Relaxed surfaces of AgAsS2 (C2/c)

Miller indices refer to the conventional cell with roughly a = 15.2 Å, b = 7.8 Å, c = 17.2 Å, beta = 101.2°. A slab's termination, or an adsorbate's site, needn't be the most stable one. Unless it was free, the lattice is the bulk crystal's, which may come from another functional.

A (001) slab (12 Ag, 12 As and 24 S atoms), relaxed in r2SCAN:
48
Lattice="7.8835 0 0 -3.9418 7.6279 0 0 0 29.0146" pbc="T T F"
S 3.435 4.732 7.181
As 4.858 2.949 7.333
As -3.049 6.527 7.354
S 3.247 1.4 7.576
S 7.192 0.446 7.695
S -0.199 4.724 7.756
Ag 0.996 2.534 7.885
Ag 0.975 6.939 7.913
S 5.358 2.94 9.595
S -2.539 6.463 9.613
As -1.024 4.707 9.832
Ag 3.086 0.885 10.109
Ag 7.052 0.936 10.303
As 2.967 4.697 10.57
S 1.466 6.472 10.777
S 1.448 2.94 10.877
S 3.807 4.757 12.638
S 3.311 0.44 12.682
Ag -2.927 6.968 12.811
S -0.643 1.4 12.899
Ag 4.936 2.532 13.041
As 0.972 6.535 13.041
As 0.963 2.954 13.142
S -0.473 4.757 13.219
S 4.415 2.871 15.796
As 2.979 4.674 15.872
As 2.97 1.093 15.974
Ag -0.995 5.096 15.974
S 4.585 6.228 16.115
Ag 6.869 0.66 16.204
S 0.631 7.188 16.332
S 0.135 2.871 16.377
S 2.494 4.688 18.138
S 2.476 1.156 18.237
As 0.975 2.931 18.444
Ag -3.11 6.692 18.711
Ag 0.855 6.742 18.906
As 4.966 2.921 19.183
S 6.48 1.165 19.401
S -1.416 4.688 19.419
Ag 2.967 0.689 21.102
Ag 2.946 5.094 21.13
S 4.141 2.904 21.259
S -3.25 7.182 21.319
S 0.695 6.228 21.438
As 6.99 1.101 21.66
As -0.916 4.679 21.681
S 0.506 2.896 21.833

A (101) slab (36 Ag, 36 As and 72 S atoms), relaxed in r2SCAN:
144
Lattice="7.8835 0 0 0 25.2413 0 0 0 31.3749" pbc="T T F"
S 2.541 6.039 7.084
S 1.4 18.66 7.084
S 4.654 3.468 7.676
S 7.171 16.089 7.676
As 1.068 7.458 8.039
As 2.873 20.079 8.039
Ag 6.546 4.674 8.63
Ag 5.279 17.295 8.63
As 2.97 4.498 8.712
As 0.972 17.119 8.712
S 4.867 12.557 9.001
S 6.958 25.177 9.001
S 2.589 8.735 9.309
S 1.353 21.355 9.309
Ag 5.135 1.632 9.357
Ag 6.69 14.253 9.357
As 0.816 1.165 9.64
As 3.126 13.786 9.64
S 0.226 6.208 9.678
S 3.715 18.829 9.678
S 4.363 5.793 10.066
S 7.462 18.413 10.066
Ag 4.855 10.66 10.593
Ag 6.97 23.281 10.593
S 7.442 2.762 10.735
S 4.383 15.382 10.735
As 2.98 7.289 11.069
Ag 1.603 10.187 11.147
As 0.961 19.91 11.069
Ag 2.339 22.807 11.147
S 3.627 2.34 11.303
S 0.315 14.961 11.303
S 2.596 12.44 11.464
S 1.345 25.06 11.464
Ag 6.931 7.385 11.599
Ag 4.894 20.006 11.599
S 4.662 8.562 11.903
S 7.164 21.182 11.903
As 0.937 4.027 12.075
As 3.005 16.648 12.075
Ag 4.848 4.242 12.402
S 6.685 11.574 12.434
Ag 6.977 16.862 12.402
S 5.14 24.195 12.434
As 2.8 1.004 12.856
As 1.141 13.625 12.856
S 0.68 8.879 13.104
S 3.262 21.5 13.104
S 7.146 5.075 13.178
S 4.68 17.696 13.178
As 6.699 0.494 13.281
As 5.126 13.115 13.281
Ag 3.135 9.769 13.711
Ag 0.807 22.39 13.711
S 1.2 2.487 13.782
S 2.742 15.107 13.782
S 3.223 5.52 14.108
As 6.962 10.078 14.141
S 0.718 18.14 14.108
As 4.863 22.699 14.141
S 5.289 1.716 14.699
S 6.536 14.337 14.699
Ag 0.909 6.426 14.775
S 4.155 11.824 14.815
Ag 3.033 19.047 14.775
S 7.67 24.445 14.815
As 4.865 6.783 14.949
As 6.96 19.404 14.949
S 0.509 11.356 15.427
S 3.433 23.977 15.427
Ag 2.783 3.509 15.687
Ag 6.964 3.509 15.687
Ag 1.159 16.129 15.687
Ag 4.861 16.129 15.687
S 3.433 8.282 15.947
S 0.509 20.902 15.947
As 4.865 0.234 16.426
As 6.96 12.855 16.426
Ag 0.909 0.591 16.6
S 7.67 7.814 16.56
Ag 3.033 13.212 16.6
S 4.155 20.435 16.56
S 5.289 5.301 16.676
S 6.536 17.922 16.676
As 4.863 9.559 17.233
As 6.962 22.18 17.233
S 3.223 1.497 17.267
S 0.718 14.118 17.267
S 1.2 4.53 17.593
S 2.742 17.151 17.593
Ag 0.807 9.869 17.664
Ag 3.135 22.49 17.664
As 6.699 6.523 18.094
As 5.126 19.144 18.094
S 7.146 1.942 18.197
S 4.68 14.563 18.197
S 3.262 10.758 18.271
S 0.68 23.379 18.271
As 2.8 6.013 18.519
As 1.141 18.634 18.519
S 5.14 8.064 18.941
S 6.685 20.684 18.941
Ag 4.848 2.775 18.973
Ag 6.977 15.396 18.973
As 0.937 2.99 19.3
As 3.005 15.611 19.3
S 7.164 11.076 19.472
S 4.662 23.697 19.472
Ag 4.894 12.253 19.775
Ag 6.931 24.874 19.775
S 1.345 7.198 19.911
S 2.596 19.819 19.911
S 3.627 4.677 20.072
S 0.315 17.298 20.072
Ag 2.339 9.451 20.227
Ag 1.603 22.072 20.227
As 0.961 12.349 20.306
As 2.98 24.969 20.306
S 7.442 4.256 20.64
S 4.383 16.876 20.64
Ag 6.97 8.978 20.782
Ag 4.855 21.598 20.782
S 4.363 1.225 21.308
S 7.462 13.845 21.308
S 0.226 0.809 21.697
As 0.816 5.852 21.735
S 3.715 13.43 21.697
As 3.126 18.473 21.735
Ag 5.135 5.385 22.018
Ag 6.69 18.006 22.018
S 1.353 10.903 22.066
S 2.589 23.524 22.066
S 6.958 7.081 22.374
S 4.867 19.702 22.374
Ag 6.546 2.343 22.745
As 2.97 2.519 22.663
Ag 5.279 14.964 22.745
As 0.972 15.14 22.663
As 2.873 12.18 23.336
As 1.068 24.801 23.336
S 4.654 3.549 23.699
S 7.171 16.17 23.699
S 2.541 0.978 24.291
S 1.4 13.599 24.291
